Relaxed structures from a DFT study of these cases:
- Ti on Zn's site with added H near the interface of amorphous HfO2 on amorphous InGaZn4O7
- Ti on Zn's site near the interface of amorphous HfO2 on amorphous InGaZn4O7

They can include metastable forms and reference structures, such as a clean host or a free molecule. Learned potentials proposed many of the starting structures, and made any amorphous part.

A periodic cell (Ga11HHf40In11O157TiZn43, charge +3), relaxed in HSE06:
264
Lattice="11 0 0 0 11 0 0 0 26.5684" pbc="T T T"
O 4.4 8.597 0.077
O 2.923 6.503 0.621
O 10.903 7.135 0.554
In 1.529 2.54 0.826
O 6.765 8.999 0.911
O 9.712 9.53 0.86
Zn 0.185 10.808 1.038
Zn 7.292 7.124 1.1
O 6.134 5.558 1.302
Zn 2.846 8.412 1.35
Zn 5.881 1.811 1.454
O 1.344 4.493 1.467
In 7.986 10.541 1.549
O 5.143 10.996 1.501
O 1.838 9.972 1.599
Zn 4.376 6.028 1.93
O 10.891 1.625 1.973
Zn 3.315 0.086 2.186
O 7.825 1.464 2.236
Zn 10.113 7.946 2.165
O 2.633 1.896 2.476
Zn 5.543 9.225 2.495
O 5.399 3.244 2.633
Ga 9.313 2.391 2.704
O 8.88 4.148 2.67
Zn 6.905 4.398 2.699
O 8.391 7.236 2.785
O 4.258 7.855 2.797
Zn 1.482 5.194 3.229
O 3.458 5.483 3.639
O 7.058 9.99 3.59
Zn 0.976 1.869 3.71
O 0.083 6.494 3.656
In 3.733 3.229 3.758
O 10.216 9.193 3.894
O 3.996 10.546 4.023
In 9.03 5.691 4.135
Zn 8.146 8.604 4.366
Zn 5.774 0.199 4.475
O 9.951 1.895 4.45
O 1.731 3.551 4.455
Ga 3.742 7.166 4.472
O 7.074 4.882 4.635
Ga 0.36 7.971 4.709
O 2.187 8.302 4.66
Zn 10.074 10.963 4.682
O 1.276 0.316 5.097
O 4.996 2.06 5.075
Ga 2.713 10.035 5.155
Zn 6.351 3.359 5.482
O 8.262 7.19 5.687
O 5.039 7.432 5.732
Zn 0.962 4.634 5.939
O 9.995 4.929 5.887
Zn 9.528 3.017 6.076
Zn 6.502 6.151 6.086
O 8.948 10.561 6.194
O 2.252 5.972 6.503
O 0.012 7.959 6.512
O 5.993 10.831 6.47
Ga 1.198 1.297 6.681
Zn 4.671 1.318 6.823
O 7.737 2.433 6.779
O 0.4 2.902 6.949
O 5.355 4.512 6.9
Zn 5.313 8.963 6.919
O 3.223 9.484 6.878
Ga 7.653 0.533 7.018
In 9.451 6.532 7.348
Zn 1.874 7.726 7.264
Zn 3.61 5.006 7.39
Zn 10.124 9.559 7.351
O 2.858 1.147 7.477
O 0.367 0.079 7.81
O 7.616 5.536 8.025
In 6.615 3.669 8.432
O 5.253 2.072 8.547
O 6.303 8.339 8.547
Ga 2.62 10.407 8.471
Zn 0.626 3.858 8.722
O 9.405 8.367 8.749
O 7.685 0.249 8.832
O 10.716 5.576 8.769
O 2.63 4.092 8.933
O 1.61 8.857 8.912
Zn 3.326 2.276 9.243
O 3.45 7.084 9.307
H 2.634 7.654 9.353
Ga 0.26 0.833 9.505
O 4.244 10.355 9.498
Zn 5.801 0.548 9.594
In 6.768 6.461 9.679
O 10.757 2.52 9.824
O 2.056 0.654 9.938
Zn 4.724 8.513 9.893
In 7.755 9.337 9.882
O 5.366 4.891 10.07
In 10.943 8.849 10.262
O 7.391 3.073 10.433
O 10.055 10.81 10.373
In 3.317 5.384 10.523
Ga 10.398 5.897 10.527
Zn 8.238 1.286 10.567
O 8.522 6.075 10.877
O 4.075 2.036 11.111
O 0.711 7.089 11.143
O 6.196 7.908 11.089
O 6.815 10.914 11.198
Zn 5.614 3.295 11.358
O 9.02 8.785 11.506
In 3.426 10.943 11.491
Zn 8.485 4.223 11.615
O 10.48 4.467 11.695
Zn 10.774 2.527 11.78
O 3.852 8.935 11.838
O 1.329 9.65 11.822
O 2.261 4.413 12.046
Zn 2.661 2.556 12.328
O 3.687 6.582 12.333
Zn 9.464 10.515 12.299
O 9.137 1.493 12.389
Ti 2.172 8.114 12.448
Zn 8.332 7.304 12.528
Ga 5.134 7.733 12.704
O 1.036 1.617 12.938
Zn 0.646 5.238 13.084
Zn 6.387 10.899 13.114
O 5.231 3.89 13.192
O 4.396 0.341 13.387
O 8.307 4.052 13.544
Zn 3.565 4.936 13.504
O 6.641 6.915 13.474
Zn 1.037 10.662 13.648
O 1.399 6.936 13.726
O 9.594 6.562 13.877
O 6.747 1.671 13.993
Ga 8.482 2.259 14.014
Zn 6.601 4.984 13.971
O 10.241 9.868 13.964
O 2.36 9.116 14.068
O 2.993 2.748 14.298
O 7.296 9.611 14.289
Zn 10.739 7.994 14.386
O 0.022 4.078 14.603
O 4.701 8.171 14.605
Hf 4.929 2.224 14.708
Zn 4.06 10.106 14.94
Hf 1.117 2.403 14.994
O 3.081 5.533 15.234
O 9.679 1.559 15.29
Hf 9.368 5.137 15.302
O 1.375 0.453 15.448
Hf 2.618 7.497 15.488
Hf 6.697 7.819 15.482
Hf 8.875 10.267 15.488
O 7.383 5.827 15.6
O 5.077 3.77 16.044
O 4.765 0.761 16.086
O 0.753 7.962 16.12
O 8.618 8.325 16.126
O 8.2 3.66 16.161
O 7.631 0.529 16.491
O 1.824 3.197 16.734
O 3.137 9.187 16.701
O 10.342 9.968 16.846
O 5.982 9.217 16.921
Hf 3.327 4.641 17.025
O 9.843 5.993 17.04
O 5.642 6.714 16.963
Hf 1.393 10.281 17.102
Hf 8.743 2.09 17.312
Hf 6.628 4.784 17.333
O 3.063 6.667 17.487
Hf 5.897 0.163 17.634
Hf 10.263 7.919 17.566
Hf 4.604 8.074 17.997
O 10.217 3.543 18.098
O 1.916 0.791 18.187
O 7.253 2.999 18.348
O 10.205 1.059 18.356
O 4.811 4.499 18.44
Hf 0.868 2.415 18.572
O 7.694 5.9 18.722
O 0.737 9.088 18.702
O 7.527 0.445 18.948
O 8.893 8.67 18.949
O 4.704 10.009 18.882
O 2.249 4.07 19.092
O 5.129 1.616 19.182
Hf 9.515 5.133 19.21
O 0.151 6.564 19.182
Hf 9.293 10.662 19.612
O 5.56 7.521 19.744
Hf 4.185 3.387 20.039
Hf 7.634 7.714 20.242
Hf 7.165 2.088 20.333
Hf 1.586 5.622 20.343
O 8.599 3.676 20.426
Hf 4.361 0.112 20.503
O 0.558 2.149 20.547
O 2.647 7.46 20.628
Hf 1.202 8.941 20.603
O 2.418 10.49 20.657
O 8.924 1.172 20.88
O 10.81 4.701 20.882
O 8.895 6.437 20.971
O 10.816 10.4 21.024
O 3.306 1.838 21.054
O 5.854 3.522 21.091
O 8.267 9.569 21.237
O 3.4 4.89 21.281
O 6.127 0.598 21.416
Hf 4.65 7.429 21.638
Hf 9.905 2.788 21.66
O 4.704 9.495 21.781
Hf 1.583 0.951 21.868
O 10.958 7.92 22.04
O 6.672 8.005 22.111
O 1.317 5.841 22.433
O 5.68 5.922 22.583
Hf 10.048 5.963 22.59
O 7.783 2.581 22.67
Hf 6.563 10.057 22.65
Hf 9.879 9.873 22.849
O 1.595 3.071 22.904
O 1.533 9.638 22.926
O 10.819 1.136 23.003
Hf 6.465 4.12 22.999
Hf 2.816 4.513 23.216
O 10.203 3.973 23.305
O 3.54 7.377 23.343
O 8.169 5.494 23.467
Hf 1.496 7.642 23.509
O 8.257 10.876 23.537
O 4.562 3.477 23.639
O 2.553 0.876 23.675
O 8.861 8.209 23.71
Hf 7.053 7.13 24.075
O 5.697 0.63 24.229
O 6.053 8.941 24.449
O 10.898 6.717 24.529
Hf 7.693 1.492 24.638
Hf 0.391 2.485 24.568
O 10.749 9.684 24.724
O 2.391 5.716 24.83
Hf 4.067 1.848 24.872
Hf 1.835 10.434 24.904
O 7.122 3.566 24.984
Zn 9.046 4.139 24.999
O 9.464 2.089 25.176
O 5.568 6.107 25.201
O 2.114 8.441 25.284
Hf 3.886 7.156 25.428
O 2.333 2.948 25.472
Hf 9.809 8.131 25.658
O 3.624 0.017 25.786
O 10.915 4.121 25.813
O 8.129 7.073 25.887
O 0.844 0.887 25.996
Hf 5.537 10.185 26.064
O 7.257 0.376 26.284
Zn 5.863 4.402 26.276
O 5.039 2.617 26.417
Hf 1.05 5.666 26.426

A periodic cell (Ga11HHf40In11O157TiZn43, charge +3), relaxed in HSE06:
264
Lattice="11 0 0 0 11 0 0 0 26.5684" pbc="T T T"
O 4.394 8.588 0.095
O 2.924 6.492 0.623
O 10.909 7.125 0.552
In 1.539 2.518 0.829
O 6.763 8.983 0.921
O 9.721 9.515 0.872
Zn 0.198 10.791 1.036
Zn 7.308 7.11 1.097
O 6.146 5.55 1.297
Zn 5.885 1.793 1.448
Zn 2.851 8.39 1.389
O 1.337 4.474 1.462
In 7.989 10.523 1.546
O 5.145 10.976 1.52
O 1.839 9.951 1.627
Zn 4.391 6.026 1.931
O 10.9 1.605 1.969
Zn 3.32 0.061 2.208
O 7.828 1.442 2.237
Zn 10.153 7.933 2.183
O 2.641 1.873 2.475
Zn 5.544 9.19 2.511
O 5.41 3.233 2.616
Ga 9.32 2.368 2.696
O 8.892 4.126 2.66
Zn 6.916 4.385 2.691
O 8.417 7.215 2.773
O 4.254 7.827 2.833
Zn 1.484 5.171 3.223
O 3.466 5.442 3.607
O 7.069 9.967 3.598
Zn 0.979 1.847 3.712
In 3.743 3.218 3.745
O 0.1 6.489 3.664
O 10.224 9.155 3.946
In 9.058 5.665 4.123
O 3.998 10.552 4.06
Zn 8.163 8.564 4.332
O 9.954 1.87 4.439
O 1.736 3.523 4.438
Zn 5.791 0.2 4.458
Ga 3.704 7.093 4.515
O 7.096 4.887 4.621
O 2.189 8.294 4.634
Zn 10.095 10.94 4.688
Ga 0.377 7.935 4.769
O 1.275 0.296 5.121
O 5.027 2.064 5.056
Ga 2.704 10.006 5.161
Zn 6.355 3.382 5.486
O 8.301 7.179 5.682
O 5.041 7.425 5.731
Zn 1.023 4.606 5.932
O 10.043 4.91 5.87
Zn 9.547 3.005 6.059
Zn 6.525 6.155 6.082
O 2.358 5.969 6.329
O 9.051 10.616 6.273
O 6.021 10.833 6.463
O 0.104 7.925 6.592
Ga 1.212 1.265 6.706
Zn 4.686 1.337 6.792
O 7.754 2.434 6.774
O 0.399 2.858 6.939
O 5.39 4.548 6.903
Zn 5.348 8.966 6.876
O 3.164 9.454 6.911
Ga 7.682 0.54 7.019
In 9.48 6.507 7.335
Zn 2.051 7.643 7.299
Zn 10.17 9.525 7.388
O 2.888 1.176 7.491
Zn 3.701 5.226 7.5
O 0.536 10.977 7.894
O 7.657 5.533 8.027
In 6.64 3.679 8.418
O 5.268 2.09 8.513
O 6.32 8.312 8.488
Ga 2.631 10.458 8.468
Zn 0.653 3.809 8.704
O 10.707 5.505 8.736
O 7.681 0.238 8.833
O 9.376 8.358 8.769
O 2.624 4.11 8.895
O 3.44 6.962 8.982
O 1.588 8.855 9.045
Zn 3.37 2.345 9.213
H 2.153 8.163 9.444
O 4.291 10.302 9.42
Zn 5.81 0.545 9.5
Ga 0.323 0.769 9.592
In 6.75 6.451 9.655
Zn 4.612 8.381 9.71
O 10.836 2.471 9.83
In 7.648 9.329 9.885
O 2.117 0.582 10.013
O 5.353 4.896 10.053
O 7.39 3.072 10.42
In 3.256 5.476 10.449
In 10.762 8.786 10.36
O 10.018 10.816 10.389
Ga 10.372 5.828 10.484
Zn 8.209 1.272 10.574
O 8.502 6.081 10.867
O 6.085 7.928 11.009
O 4.079 2.084 11.089
O 0.665 7.025 11.088
O 6.723 10.938 11.186
Zn 5.602 3.352 11.34
In 3.654 10.995 11.441
O 8.893 8.822 11.535
Zn 8.448 4.224 11.619
O 10.439 4.441 11.693
Zn 10.743 2.52 11.779
O 3.745 8.962 11.768
O 1.078 9.546 11.893
O 2.243 4.437 11.999
Zn 2.623 2.576 12.287
O 3.657 6.603 12.27
Zn 9.443 10.533 12.329
O 9.102 1.5 12.396
Zn 8.313 7.28 12.53
Ti 2.118 8.181 12.466
Ga 5.088 7.753 12.647
O 1.015 1.626 12.935
Zn 0.639 5.264 13.042
Zn 6.415 10.928 13.134
O 5.216 3.912 13.183
O 4.43 0.358 13.389
O 6.602 6.94 13.432
O 8.288 4.078 13.546
Zn 3.542 4.966 13.452
Zn 1.012 10.697 13.649
O 1.383 6.96 13.727
O 9.585 6.589 13.865
O 6.742 1.7 14.005
Ga 8.472 2.288 14.024
Zn 6.573 5.011 13.964
O 10.209 9.899 13.995
O 2.349 9.171 14.069
O 2.977 2.76 14.267
O 7.287 9.629 14.296
Zn 10.722 8.023 14.389
O 0.018 4.111 14.584
O 4.678 8.195 14.558
Hf 4.915 2.254 14.695
Zn 4.056 10.131 14.945
Hf 1.105 2.431 14.984
O 3.089 5.556 15.204
O 9.675 1.605 15.298
Hf 9.362 5.162 15.288
O 1.348 0.482 15.456
Hf 2.608 7.517 15.475
Hf 6.676 7.842 15.455
Hf 8.856 10.275 15.515
O 7.369 5.857 15.575
O 5.069 3.794 16.031
O 4.748 0.789 16.078
O 0.745 8 16.115
O 8.598 8.337 16.129
O 8.19 3.698 16.164
O 7.619 0.56 16.492
O 1.823 3.221 16.722
O 3.132 9.206 16.691
O 5.628 6.737 16.943
O 5.958 9.24 16.896
O 10.32 9.987 16.877
Hf 3.323 4.664 17.001
O 9.839 6.012 17.026
Hf 1.381 10.294 17.097
Hf 8.74 2.12 17.305
Hf 6.622 4.808 17.322
O 3.05 6.687 17.463
Hf 5.882 0.188 17.626
Hf 10.261 7.928 17.573
Hf 4.594 8.093 17.987
O 10.214 3.566 18.089
O 1.904 0.804 18.185
O 7.24 3.01 18.339
O 10.189 1.087 18.361
O 4.8 4.519 18.426
Hf 0.862 2.432 18.567
O 7.686 5.912 18.71
O 0.747 9.092 18.7
O 4.695 10.024 18.873
O 7.508 0.441 18.95
O 8.889 8.675 18.952
O 2.239 4.083 19.09
O 5.119 1.628 19.173
Hf 9.503 5.144 19.209
O 0.139 6.57 19.176
Hf 9.282 10.672 19.603
O 5.552 7.536 19.736
Hf 4.18 3.404 20.026
Hf 7.624 7.728 20.245
Hf 7.155 2.093 20.325
Hf 1.575 5.63 20.34
O 8.589 3.681 20.418
Hf 4.352 0.123 20.498
O 0.549 2.166 20.543
O 2.638 7.466 20.624
Hf 1.198 8.954 20.607
O 2.409 10.509 20.654
O 8.912 1.177 20.877
O 10.796 4.713 20.88
O 3.3 1.856 21.043
O 8.879 6.443 20.97
O 10.801 10.401 21.019
O 5.847 3.529 21.085
O 8.255 9.575 21.235
O 3.399 4.905 21.272
O 6.113 0.608 21.415
Hf 4.641 7.431 21.633
Hf 9.892 2.792 21.658
O 4.691 9.501 21.775
Hf 1.579 0.973 21.862
O 10.952 7.918 22.034
O 6.658 8.014 22.115
O 1.312 5.839 22.43
O 5.678 5.923 22.575
Hf 10.038 5.968 22.588
O 7.778 2.584 22.667
Hf 6.542 10.068 22.655
Hf 9.864 9.867 22.842
O 1.601 3.074 22.909
O 1.535 9.629 22.916
O 10.817 1.145 22.998
Hf 6.461 4.121 22.996
Hf 2.82 4.522 23.208
O 10.198 3.974 23.301
O 3.536 7.364 23.339
O 8.162 5.493 23.464
Hf 1.492 7.638 23.504
O 8.248 10.874 23.538
O 4.56 3.477 23.638
O 2.558 0.871 23.663
O 8.858 8.201 23.703
Hf 7.044 7.13 24.07
O 5.694 0.623 24.221
O 10.896 6.714 24.525
O 6.038 8.937 24.456
Hf 7.686 1.489 24.642
Hf 0.387 2.485 24.57
O 10.746 9.676 24.714
O 2.391 5.709 24.831
Hf 4.064 1.843 24.866
Hf 1.834 10.429 24.889
O 7.12 3.563 24.981
Zn 9.041 4.138 24.994
O 9.46 2.083 25.174
O 5.562 6.104 25.197
O 2.117 8.44 25.276
Hf 3.88 7.155 25.434
O 2.331 2.935 25.479
Hf 9.813 8.123 25.657
O 3.621 0.011 25.783
O 10.907 4.119 25.806
O 8.13 7.072 25.88
O 0.842 0.873 25.989
Hf 5.528 10.174 26.075
O 7.25 0.366 26.286
Zn 5.861 4.395 26.275
O 5.045 2.602 26.41
Hf 1.052 5.652 26.427

A periodic cell (Ga11HHf40In11O157TiZn43, charge +2, net moment 1 μB), relaxed in HSE06:
264
Lattice="11 0 0 0 11 0 0 0 26.5684" pbc="T T T"
O 4.394 8.598 0.078
O 2.92 6.5 0.625
O 10.9 7.133 0.554
In 1.517 2.535 0.831
O 6.762 8.995 0.905
O 9.706 9.527 0.859
Zn 0.178 10.803 1.036
Zn 7.293 7.12 1.101
O 6.134 5.555 1.305
Zn 2.844 8.408 1.356
Zn 5.877 1.808 1.451
O 1.334 4.492 1.469
O 5.14 10.993 1.499
O 1.835 9.969 1.592
In 7.981 10.537 1.551
Zn 4.375 6.021 1.932
O 10.883 1.621 1.977
Zn 3.311 0.083 2.183
O 7.819 1.46 2.241
Zn 10.11 7.943 2.167
O 2.628 1.892 2.477
Zn 5.541 9.217 2.49
O 5.387 3.248 2.619
Ga 9.306 2.385 2.716
O 8.876 4.142 2.674
Zn 6.9 4.393 2.703
O 8.388 7.237 2.784
O 4.258 7.847 2.798
Zn 1.478 5.191 3.231
O 3.455 5.477 3.638
O 7.054 9.983 3.581
Zn 0.972 1.866 3.712
O 0.081 6.492 3.654
In 3.732 3.224 3.762
O 10.218 9.188 3.889
O 3.99 10.544 4.017
In 9.023 5.693 4.136
Zn 8.153 8.618 4.385
Zn 5.771 0.191 4.47
O 9.949 1.887 4.458
O 1.729 3.549 4.454
Ga 3.738 7.159 4.478
O 7.07 4.878 4.635
O 2.186 8.3 4.642
Ga 0.361 7.967 4.711
Zn 10.081 10.953 4.701
O 1.265 0.304 5.081
O 5.004 2.055 5.064
Ga 2.711 10.031 5.153
Zn 6.36 3.35 5.49
O 8.265 7.188 5.683
O 5.042 7.422 5.728
Zn 0.96 4.639 5.942
O 9.993 4.926 5.879
Zn 9.527 3.018 6.087
Zn 6.504 6.142 6.099
O 8.918 10.512 6.175
O 2.255 5.981 6.496
O 0.014 7.959 6.511
O 5.986 10.821 6.456
Ga 1.191 1.295 6.665
Zn 4.681 1.315 6.819
O 7.739 2.416 6.772
O 0.407 2.908 6.94
O 5.345 4.494 6.89
Zn 5.307 8.952 6.929
O 3.222 9.467 6.869
Ga 7.646 0.512 7.016
Zn 1.872 7.73 7.28
O 2.859 1.127 7.424
Zn 3.604 5 7.386
In 9.449 6.539 7.351
Zn 10.112 9.552 7.373
O 0.301 0.111 7.773
O 7.602 5.536 7.996
In 6.599 3.666 8.441
O 5.247 2.059 8.545
O 6.295 8.339 8.541
Ga 2.639 10.417 8.462
Zn 0.629 3.853 8.724
O 10.702 5.555 8.745
O 7.672 0.235 8.825
O 9.418 8.358 8.77
O 2.632 4.092 8.925
O 1.605 8.889 8.903
Zn 3.32 2.269 9.244
O 3.46 7.098 9.315
H 2.646 7.664 9.367
Ga 0.239 0.85 9.475
O 4.231 10.365 9.504
Zn 5.79 0.548 9.631
In 6.771 6.464 9.663
O 10.727 2.532 9.814
O 2.043 0.706 9.865
Zn 4.747 8.533 9.93
In 7.777 9.331 9.9
O 5.382 4.875 10.036
In 10.996 8.886 10.327
O 7.395 3.065 10.428
O 10.04 10.83 10.358
In 3.335 5.379 10.52
Ga 10.392 5.903 10.504
Zn 8.262 1.283 10.55
O 8.52 6.07 10.861
O 4.069 2.024 11.106
O 0.692 7.072 11.113
O 6.279 7.919 11.081
O 6.843 10.92 11.201
Zn 5.615 3.276 11.355
O 9.061 8.803 11.527
In 3.331 10.916 11.511
Zn 8.489 4.224 11.612
O 10.479 4.479 11.691
Zn 10.792 2.548 11.773
O 3.954 8.947 11.84
O 1.401 9.782 11.815
O 2.263 4.421 12.045
Zn 2.683 2.567 12.339
O 3.807 6.522 12.293
Zn 9.491 10.543 12.308
O 9.151 1.512 12.382
Ti 2.244 8.066 12.428
Zn 8.344 7.313 12.514
Ga 5.17 7.737 12.704
O 1.04 1.66 12.949
Zn 0.648 5.267 13.074
Zn 6.373 10.896 13.104
O 5.248 3.866 13.187
O 4.399 0.378 13.38
O 8.308 4.061 13.544
Zn 3.589 4.941 13.496
O 6.664 6.92 13.477
Zn 1.072 10.649 13.653
O 1.38 6.934 13.773
O 9.582 6.587 13.889
O 6.762 1.659 14.001
Ga 8.486 2.265 13.999
Zn 6.596 4.989 13.965
O 10.241 9.886 13.979
O 2.365 9.176 14.156
O 3.006 2.765 14.314
O 7.28 9.613 14.297
Zn 10.766 8.01 14.373
O 0.016 4.094 14.609
O 4.713 8.166 14.619
Hf 4.938 2.207 14.703
Zn 4.036 10.108 14.901
Hf 1.122 2.424 14.985
O 3.126 5.555 15.223
O 9.657 1.571 15.295
Hf 9.369 5.155 15.294
O 1.335 0.488 15.473
Hf 2.617 7.527 15.455
Hf 6.688 7.817 15.487
Hf 8.863 10.268 15.486
O 7.374 5.83 15.601
O 5.1 3.767 16.039
O 4.76 0.748 16.088
O 8.609 8.329 16.134
O 8.204 3.682 16.175
O 0.75 8.006 16.151
O 7.626 0.528 16.508
O 1.829 3.216 16.742
O 3.132 9.171 16.761
O 5.982 9.204 16.938
O 10.309 9.989 16.87
Hf 3.34 4.652 17.002
O 9.838 5.998 17.047
O 5.633 6.701 16.972
Hf 1.382 10.267 17.083
Hf 8.749 2.096 17.292
Hf 6.627 4.778 17.325
O 3.052 6.645 17.505
Hf 5.893 0.145 17.633
Hf 10.248 7.93 17.557
Hf 4.583 8.063 17.997
O 10.224 3.55 18.098
O 1.901 0.776 18.191
O 7.253 2.98 18.345
O 10.191 1.077 18.37
O 4.811 4.484 18.438
Hf 0.875 2.412 18.564
O 7.692 5.899 18.732
O 0.695 9.114 18.717
O 4.707 9.997 18.901
O 7.51 0.407 18.971
O 8.878 8.664 18.957
O 2.246 4.053 19.118
O 5.124 1.611 19.19
Hf 9.519 5.134 19.201
O 0.152 6.569 19.188
Hf 9.296 10.656 19.598
O 5.551 7.505 19.752
Hf 4.183 3.383 20.033
Hf 7.626 7.698 20.234
Hf 7.163 2.076 20.32
Hf 1.589 5.623 20.329
O 8.594 3.673 20.424
Hf 4.36 0.105 20.508
O 0.558 2.148 20.55
O 2.643 7.467 20.627
Hf 1.192 8.941 20.599
O 2.416 10.487 20.661
O 8.921 1.164 20.879
O 10.81 4.701 20.879
O 8.893 6.433 20.975
O 10.814 10.404 21.034
O 3.304 1.835 21.061
O 5.854 3.512 21.093
O 3.419 4.914 21.274
O 8.272 9.561 21.251
O 6.123 0.593 21.426
Hf 4.646 7.42 21.635
Hf 9.901 2.781 21.651
O 4.702 9.486 21.79
Hf 1.58 0.951 21.862
O 10.949 7.926 22.047
O 6.668 7.994 22.11
O 1.316 5.847 22.425
O 5.68 5.916 22.598
Hf 10.053 5.954 22.579
Hf 6.566 10.046 22.645
O 7.788 2.575 22.679
Hf 9.867 9.869 22.842
O 1.613 3.088 22.913
O 1.543 9.635 22.932
O 10.82 1.145 23.004
Hf 6.467 4.109 22.994
Hf 2.831 4.534 23.204
O 10.209 3.966 23.3
O 3.534 7.359 23.345
O 8.173 5.487 23.467
Hf 1.491 7.644 23.507
O 8.252 10.873 23.545
O 4.563 3.476 23.642
O 2.534 0.885 23.683
O 8.849 8.209 23.717
Hf 7.048 7.12 24.072
O 5.692 0.63 24.238
O 6.05 8.935 24.45
O 10.896 6.714 24.528
Hf 7.693 1.491 24.639
Hf 0.397 2.487 24.563
O 10.746 9.676 24.719
O 2.39 5.708 24.835
Hf 4.058 1.849 24.872
Hf 1.827 10.431 24.905
O 7.119 3.564 24.986
Zn 9.046 4.138 24.989
O 9.464 2.09 25.174
O 5.562 6.108 25.211
O 2.11 8.436 25.286
Hf 3.88 7.155 25.431
O 2.329 2.938 25.492
Hf 9.804 8.125 25.654
O 3.619 0.014 25.783
O 10.911 4.12 25.811
O 8.127 7.061 25.888
O 0.833 0.881 25.998
Hf 5.534 10.185 26.058
O 7.254 0.376 26.289
Zn 5.86 4.4 26.276
O 5.035 2.616 26.416
Hf 1.046 5.662 26.425
